Relaxed surfaces of CaY4Si3O13 (P-3)

Miller indices refer to the conventional cell with roughly a = 9.3 Å, c = 6.8 Å. A slab's termination, or an adsorbate's site, needn't be the most stable one. Unless it was free, the lattice is the bulk crystal's, which may come from another functional.

A (0001) slab (4 Ca, 52 O, 12 Si and 16 Y atoms), relaxed in r2SCAN+rVV10:
84
Lattice="9.307 0 0 -4.6535 8.0601 0 0 0 28.8917" pbc="T T F"
Ca 4.653 2.687 7.931
O 6.49 1.021 8.097
O 2.292 1.929 8.097
O 5.178 5.11 8.097
O 0 0 9.256
Si 5.815 0.233 9.347
Si 1.947 2.908 9.347
O 0.518 3.67 9.293
Si 6.198 4.92 9.347
O -1.734 5.776 9.293
O 1.216 6.674 9.293
Y -1.09 1.896 9.437
Y 3.557 6.169 9.437
Y -2.467 8.056 9.437
O 4.342 0.904 9.57
O 6.353 3.309 9.57
O 3.265 3.848 9.57
O 6.682 0.727 10.656
O 1.942 1.91 10.656
O 5.337 5.423 10.656
Y 0 5.373 10.758
Y 4.653 2.687 11.17
O -0.717 2.561 11.519
O 2.794 6.158 11.519
O -2.077 7.401 11.519
O 1.264 4.25 12.493
O -1.605 4.84 12.493
O 0.341 7.03 12.493
O 3.758 1.367 12.743
O 6.244 2.571 12.743
Si -1.594 3.231 12.713
O 3.959 4.122 12.743
Si 2.653 5.064 12.713
Si -1.058 7.825 12.713
Y 7.112 0.043 12.769
Y 1.135 1.879 12.769
Y 5.714 6.138 12.769
O 0 0 12.873
O -0.75 2.848 14.055
O 2.562 5.986 14.055
O -1.812 7.286 14.055
Ca 0 5.373 14.351
Ca 4.653 2.687 14.541
O 6.465 0.774 14.837
O 2.091 2.074 14.837
O 5.404 5.212 14.837
O 0 0 16.019
Y -1.06 1.923 16.122
O 0.695 3.938 16.149
O -1.59 5.489 16.149
Y 3.519 6.181 16.122
O 0.896 6.693 16.149
Y -2.458 8.017 16.122
Si 5.712 0.235 16.179
Si 2.001 2.996 16.179
Si 6.248 4.829 16.179
O 4.313 1.03 16.399
O 6.258 3.22 16.399
O 3.389 3.81 16.399
O 6.73 0.66 17.372
O 1.859 1.902 17.372
O 5.371 5.499 17.372
Y 0 5.373 17.722
Y 4.653 2.687 18.133
O -0.683 2.637 18.236
O 2.711 6.15 18.236
O -2.028 7.333 18.236
O 1.388 4.213 19.322
O -1.699 4.752 19.322
O 0.311 7.156 19.322
Y 7.121 0.004 19.455
Y 1.097 1.891 19.455
Si -1.545 3.14 19.545
Si 2.706 5.152 19.545
Y 5.743 6.164 19.455
Si -1.162 7.828 19.545
O 0 0 19.636
O 3.438 1.386 19.599
O 6.388 2.284 19.599
O 4.135 4.39 19.599
O -0.525 2.95 20.795
O 2.361 6.131 20.795
O -1.837 7.04 20.795
Ca 0 5.373 20.961

A (10-12) slab (8 Ca, 104 O, 24 Si and 32 Y atoms), relaxed in r2SCAN+rVV10 with the first 72 atoms held:
168
Lattice="9.307 0 0 0 17.4893 0 0 0 29.2131" pbc="T T F"
Si 6.635 16.114 11.899
O 6.247 6.924 12.018
O 2.736 3.394 12.141
O 0.705 1.257 12.184
Y 1.129 6.342 12.322
Y 3.589 15.114 12.291
Y 4.653 1.469 12.518
O 3.726 5.861 12.466
Ca 0 10.22 12.534
O 7.276 2.269 12.614
O 8.959 14.298 12.69
O 5.4 10.373 12.92
O 0 4.597 13.024
Y 7.113 4.642 13.038
Y 6.847 13.311 13.049
Si 1.072 13.559 12.974
Si 3.582 4.395 13.113
O 4.653 13.357 13.062
O 8.56 7.581 13.167
O 5.001 3.656 13.396
O 6.684 15.685 13.473
Ca 4.653 7.734 13.553
O 0.928 12.093 13.621
Y 0 16.485 13.569
Y 1.065 2.84 13.796
Y 3.524 11.612 13.765
O 1.918 14.56 13.946
O 3.949 16.696 13.903
O 7.713 11.029 14.069
Si 7.325 1.84 14.188
O 1.961 7.267 14.227
O 3.029 1.617 14.254
Si 6.254 10.395 14.305
O 8.641 0.976 14.521
O 5.931 1.062 14.488
O 2.708 4.45 14.484
O 6.599 6.074 14.729
O 0.666 9.549 14.692
O 3.376 9.463 14.725
Si 3.053 0.129 14.908
O 7.346 3.258 14.986
Si 1.982 8.684 15.025
O 6.278 8.908 14.959
O 1.594 16.985 15.144
O 5.358 11.318 15.311
O 7.389 13.454 15.267
Y 8.242 7.685 15.417
Y 5.783 16.402 15.449
Y 0 11.529 15.644
O 8.379 15.921 15.592
Ca 4.653 2.791 15.66
O 2.623 12.329 15.74
O 4.306 6.869 15.817
O 0.747 2.944 16.046
Si 5.725 6.13 16.1
O 0 5.928 16.189
Y 2.194 5.882 16.176
Si 8.235 14.455 16.239
Y 2.46 14.703 16.164
O 4.653 14.657 16.151
O 3.907 0.152 16.293
O 0.348 13.716 16.523
O 2.031 8.256 16.599
Ca 0 0.305 16.679
O 5.581 4.664 16.747
Y 4.653 9.056 16.695
Y 8.178 4.182 16.891
Y 5.718 12.9 16.922
O 8.602 9.267 17.029
O 6.571 7.13 17.073
O 3.06 3.6 17.195
Si 2.672 11.9 17.314
O 4.402 14.016 7.821
O 3.103 16.426 8.145
O 1.356 4.686 8.279
O 6.892 3.648 8.516
O 3.418 6.669 8.524
O 0.651 7.15 8.578
Si 3.27 14.905 8.576
Si 1.929 6.148 8.778
O 1.914 14.031 8.889
O 7.573 10.609 9.068
Y 8.532 4.911 9.205
O 8.104 13.322 9.263
Y 0.144 9.099 9.421
O 2.306 9.834 9.41
Y 5.762 13.571 9.388
O 4.274 3.946 9.498
Ca 4.449 17.447 9.458
Si 5.817 3.462 9.708
O 0.556 0.298 9.799
O 4.666 11.817 9.941
Si 8.197 11.86 9.923
Y 2.488 12.113 9.942
Y 2.168 3.346 9.967
O 4.056 15.014 10.098
O 0.013 3.288 10.249
Ca 0.282 15.035 10.176
O 5.833 1.904 10.262
O 2.109 5.677 10.414
Y 4.46 6.16 10.384
O 0.36 11.322 10.365
Y 8.187 1.524 10.702
Y 5.828 10.204 10.727
O 2.977 1.065 10.784
O 6.352 4.564 10.823
O 8.574 6.426 10.87
Si 2.696 9.302 10.909
O 4.105 8.478 11.007
Si 1.527 0.347 11.084
O 7.775 8.936 11.062
O 6.558 14.694 11.145
O 1.338 8.486 11.349
O 7.273 11.876 11.307
O 1.97 13.515 11.62
O 8.016 16.884 11.583
O 5.321 17.015 11.588
Si 7.726 7.474 11.777
O 1.668 16.359 11.768
O 2.755 10.638 11.852
Si 1.581 3.051 17.436
O 7.639 11.655 17.446
O 6.552 17.376 17.361
O 3.986 10.999 17.625
O 1.291 11.13 17.63
O 7.337 14.499 17.593
O 7.969 2.039 17.864
O 2.034 16.138 17.907
Si 7.78 10.178 18.129
O 2.749 13.32 18.068
O 1.532 1.588 18.151
O 5.202 2.047 18.206
Si 6.611 1.222 18.304
O 0.733 4.099 18.343
O 2.955 5.96 18.39
O 6.33 9.46 18.43
Y 3.479 0.321 18.486
Y 1.12 9 18.511
Y 4.847 4.365 18.829
O 7.198 4.848 18.799
O 8.947 16.692 18.848
O 9.294 7.237 18.964
O 3.474 8.621 18.951
Ca 9.025 12.979 19.037
O 5.251 13 19.115
Y 7.139 7.179 19.246
Y 6.819 15.901 19.271
Si 1.11 16.154 19.29
O 4.641 16.197 19.272
O 8.751 10.226 19.414
Si 3.49 7.063 19.505
O 5.033 6.579 19.715
O 7.001 0.69 19.803
Y 9.162 1.426 19.792
Ca 4.858 10.567 19.755
Y 3.545 14.443 19.825
Y 0.775 5.614 20.008
O 1.203 14.692 19.95
O 1.734 17.405 20.145
O 7.393 13.983 20.324
Si 7.378 4.377 20.435
O 8.656 3.375 20.635
Si 6.036 13.109 20.637
O 5.889 3.856 20.689
O 2.415 6.877 20.697
O 7.951 5.839 20.934
O 6.204 11.588 21.068
O 4.905 13.998 21.393

A (0001) slab (4 Ca, 52 O, 12 Si and 16 Y atoms), relaxed in r2SCAN+rVV10:
84
Lattice="9.307 0 0 -4.6535 8.0601 0 0 0 28.8762" pbc="T T F"
O -0.471 3.121 8.048
O 2.187 6.092 8.048
O -1.715 6.908 8.048
Y 0 5.373 8.058
O 0 0 9.117
O 3.351 1.37 9.127
O 6.445 2.217 9.127
O 4.164 4.473 9.127
Si -1.548 3.123 9.296
Si 2.722 5.158 9.296
Si -1.175 7.839 9.296
Y 7.117 0.038 9.44
Y 1.128 1.878 9.44
Y 5.716 6.145 9.44
O 1.417 4.207 9.558
O -1.719 4.729 9.558
O 0.301 7.184 9.558
O -0.716 2.538 10.585
Ca 4.653 2.687 10.642
O 2.814 6.171 10.585
O -2.098 7.411 10.585
Ca 0 5.373 11.213
O 6.724 0.621 11.538
O 1.83 1.926 11.538
O 5.407 5.513 11.538
O 4.301 1.022 12.605
O 6.271 3.214 12.605
O 3.388 3.824 12.605
Si 5.708 0.227 12.741
Y -1.054 1.927 12.739
Si 1.996 3.003 12.741
Si 6.256 4.83 12.741
Y 3.512 6.184 12.739
Y -2.458 8.009 12.739
O 0.685 3.93 12.831
O -1.592 5.502 12.831
O 0.907 6.688 12.831
O 0 0 12.875
O 6.455 0.827 14.068
O 2.142 2.056 14.068
O 5.364 5.177 14.068
Y 4.653 2.687 14.324
Y 0 5.373 14.552
O -0.71 2.883 14.808
O 2.512 6.004 14.808
O -1.802 7.234 14.808
O 0 0 16.001
O 3.746 1.372 16.045
O 6.246 2.559 16.045
O 3.968 4.13 16.045
Y 7.111 0.051 16.137
Y 1.142 1.876 16.137
Si -1.603 3.23 16.135
Si 2.657 5.057 16.135
Y 5.707 6.133 16.137
Si -1.055 7.833 16.135
O 1.265 4.236 16.271
O -1.618 4.846 16.271
O 0.352 7.038 16.271
O -0.753 2.547 17.338
O 2.824 6.134 17.338
O -2.071 7.439 17.338
Ca 4.653 2.687 17.663
Ca 0 5.373 18.235
O 6.751 0.649 18.292
O 1.84 1.889 18.292
O 5.369 5.522 18.292
O 4.352 0.876 19.319
O 6.372 3.331 19.319
O 3.236 3.853 19.319
Y -1.062 1.915 19.437
Y 3.526 6.183 19.437
Y -2.464 8.022 19.437
Si 5.828 0.221 19.58
Si 1.931 2.902 19.58
Si 6.201 4.937 19.58
O 0.489 3.587 19.749
O -1.791 5.843 19.749
O 1.302 6.69 19.749
O 0 0 19.759
O 6.369 1.152 20.829
O 2.467 1.968 20.829
Y 4.653 2.687 20.818
O 5.125 4.939 20.829

A (10-10) slab (4 Ca, 52 O, 12 Si and 16 Y atoms), relaxed in r2SCAN+rVV10 with the first 41 atoms held:
84
Lattice="6.7836 0 0 0 9.307 0 0 0 31.4574" pbc="T T F"
O 1.741 1.594 12.105
Ca 0.012 0 12.255
Y 3.387 0 12.255
O 0.428 3.907 12.264
O 2.998 3.949 12.32
Si 5.07 6.635 12.56
O 5.045 1.625 12.792
Si 1.713 3.053 12.781
O 5.045 8.03 13.394
O 5.043 5.32 13.486
O 1.741 8.641 13.711
O 1.739 5.931 13.803
Si 5.07 1.6 14.417
O 1.739 3.029 14.405
Si 1.713 7.325 14.637
O 3.786 0.705 14.877
O 6.356 0.747 14.933
Y 3.396 4.653 14.942
Ca 6.771 4.653 14.942
O 5.043 3.06 15.093
O 0.428 7.346 15.634
O 2.998 7.276 15.642
Y 1.687 1.065 15.71
Y 5.097 8.178 15.747
O 5.043 5.581 16.247
O 1.739 5.001 16.617
O 0.428 2.708 16.928
O 2.998 2.736 16.863
Si 1.713 3.582 17.408
O 1.716 0 17.629
O 5.067 0 17.629
Y 5.097 2.194 17.591
Y 1.687 7.113 17.666
Si 5.07 5.725 17.849
O 6.356 6.599 18.33
O 3.786 6.571 18.394
O 5.045 4.306 18.64
O 1.741 3.726 19.01
Y 1.687 1.129 19.51
Y 5.097 8.242 19.547
O 3.786 2.031 19.615
O 1.585 0.283 8.303
O 4.751 0.003 8.387
Y 0.478 5.306 8.422
O 0.082 7.378 8.832
O 2.517 6.921 8.869
Si 1.498 8.203 9.101
O 5.441 5.003 9.431
Y 4.71 7.234 9.49
Si 5 0.886 9.669
Y 1.675 1.887 9.74
O 1.593 4.17 9.683
O 6.273 1.872 10.013
O 3.815 1.9 10.214
O 1.713 8.666 10.689
O 5.044 9.003 10.828
Y 5.13 3.553 11.275
Y 1.69 5.718 11.503
O 3.746 6.715 11.572
O 6.414 6.653 11.635
O 6.355 1.878 19.551
O 1.754 6.271 20.221
Ca 0.048 4.73 20.345
O 0.414 8.542 20.37
Si 5.103 2.007 20.545
Y 3.354 4.699 20.46
O 3.004 8.605 20.461
O 5.115 6.371 20.945
Si 1.695 7.698 20.933
O 5.142 3.404 21.359
O 5.065 0.75 21.558
O 1.709 3.773 21.716
O 1.621 1.192 21.828
Si 4.996 6.312 22.599
O 1.721 7.835 22.552
Y 3.338 0.037 22.687
Si 1.654 2.564 22.76
O 3.736 5.29 22.791
Ca 6.741 9.234 22.77
O 6.206 5.44 23.235
O 4.898 7.841 23.184
Y 5.104 3.615 23.501
O 3.103 2.256 23.563
O 0.255 2.393 23.622

A (0001) slab (6 Ca, 78 O, 18 Si and 24 Y atoms), relaxed in r2SCAN+rVV10 with the first 50 atoms held:
126
Lattice="9.307 0 0 -4.6535 8.0601 0 0 0 35.6753" pbc="T T F"
O -0.747 2.696 14.018
O 2.692 6.065 14.018
O -1.946 7.359 14.018
Ca 4.653 2.687 14.434
Ca 0 5.373 14.458
O 6.599 0.701 14.874
O 1.961 1.995 14.874
O 5.4 5.364 14.874
Y -1.065 1.919 16.132
Y 3.524 6.179 16.132
Y -2.46 8.023 16.132
O 0 0 16.162
Si 5.725 0.22 16.159
O 4.306 1.011 16.184
Si 1.982 2.992 16.159
O 6.278 3.223 16.184
O 3.376 3.826 16.184
O 0.666 3.918 16.187
Si 6.254 4.848 16.159
O -1.594 5.524 16.187
O 0.928 6.678 16.187
O 6.571 0.765 17.443
O 2.031 1.986 17.443
O 5.358 5.308 17.443
Y 4.653 2.687 17.842
Y 0 5.373 17.833
O -0.705 2.752 18.232
O 2.623 6.074 18.232
O -1.918 7.295 18.232
O 0 0 19.513
Y 7.113 0.037 19.543
O 3.726 1.382 19.488
Y 1.129 1.881 19.543
O 6.247 2.536 19.488
Si -1.6 3.212 19.516
O 3.987 4.142 19.488
O 1.277 4.234 19.491
O -1.625 4.837 19.491
Si 2.672 5.068 19.516
Y 5.718 6.141 19.543
O 0.348 7.049 19.491
Si -1.072 7.84 19.516
O -0.747 2.696 20.802
O 2.692 6.065 20.802
O -1.946 7.359 20.802
Ca 4.653 2.687 21.217
Ca 0 5.373 21.242
O 6.599 0.701 21.657
O 1.961 1.995 21.657
O 5.4 5.364 21.657
Ca 4.653 2.687 7.901
O 6.503 1.014 8.082
O 2.28 1.921 8.082
O 5.177 5.125 8.082
O 0 0 9.254
Si 5.815 0.236 9.331
Si 1.951 2.906 9.331
O 0.536 3.69 9.289
Si 6.195 4.918 9.331
O -1.725 5.751 9.289
O 1.19 6.679 9.289
Y -1.085 1.905 9.425
Y 3.547 6.168 9.425
Y -2.461 8.048 9.425
O 4.345 0.921 9.541
O 6.336 3.302 9.541
O 3.279 3.836 9.541
O 6.679 0.732 10.645
O 1.948 1.91 10.645
O 5.333 5.418 10.645
Y 0 5.373 10.802
Y 4.653 2.687 11.128
O -0.707 2.67 11.474
O 2.695 6.113 11.474
O -1.988 7.338 11.474
O 1.27 4.249 12.619
O -1.609 4.836 12.619
O 0.339 7.036 12.619
O 3.731 1.377 12.719
O 6.249 2.543 12.719
Si -1.591 3.217 12.724
O 3.98 4.141 12.719
Si 2.663 5.074 12.724
Si -1.072 7.829 12.724
O 0 0 12.751
Y 7.12 0.035 12.763
Y 1.124 1.877 12.763
Y 5.717 6.149 12.763
O 0 0 22.924
Y -1.063 1.911 22.913
Y 3.53 6.183 22.913
Y -2.466 8.025 22.913
Si 5.725 0.231 22.951
Si 1.991 2.986 22.951
O 0.673 3.919 22.957
Si 6.244 4.843 22.951
O -1.596 5.517 22.957
O 0.922 6.684 22.957
O 4.315 1.024 23.056
O 6.262 3.224 23.056
O 3.383 3.811 23.056
O 6.642 0.723 24.201
O 1.958 1.947 24.201
O 5.361 5.39 24.201
Y 0 5.373 24.547
Y 4.653 2.687 24.874
O -0.68 2.642 25.031
O 2.705 6.15 25.031
O -2.025 7.328 25.031
O 1.375 4.224 26.134
O -1.683 4.758 26.134
O 0.308 7.139 26.134
Y 7.115 0.012 26.25
Y 1.107 1.892 26.25
Si -1.542 3.142 26.345
Si 2.703 5.154 26.345
Y 5.739 6.155 26.25
Si -1.161 7.824 26.345
O 0 0 26.422
O 3.464 1.381 26.386
O 6.379 2.309 26.386
O 4.118 4.37 26.386
O -0.524 2.935 27.593
O 2.373 6.139 27.593
O -1.85 7.046 27.593
Ca 0 5.373 27.774
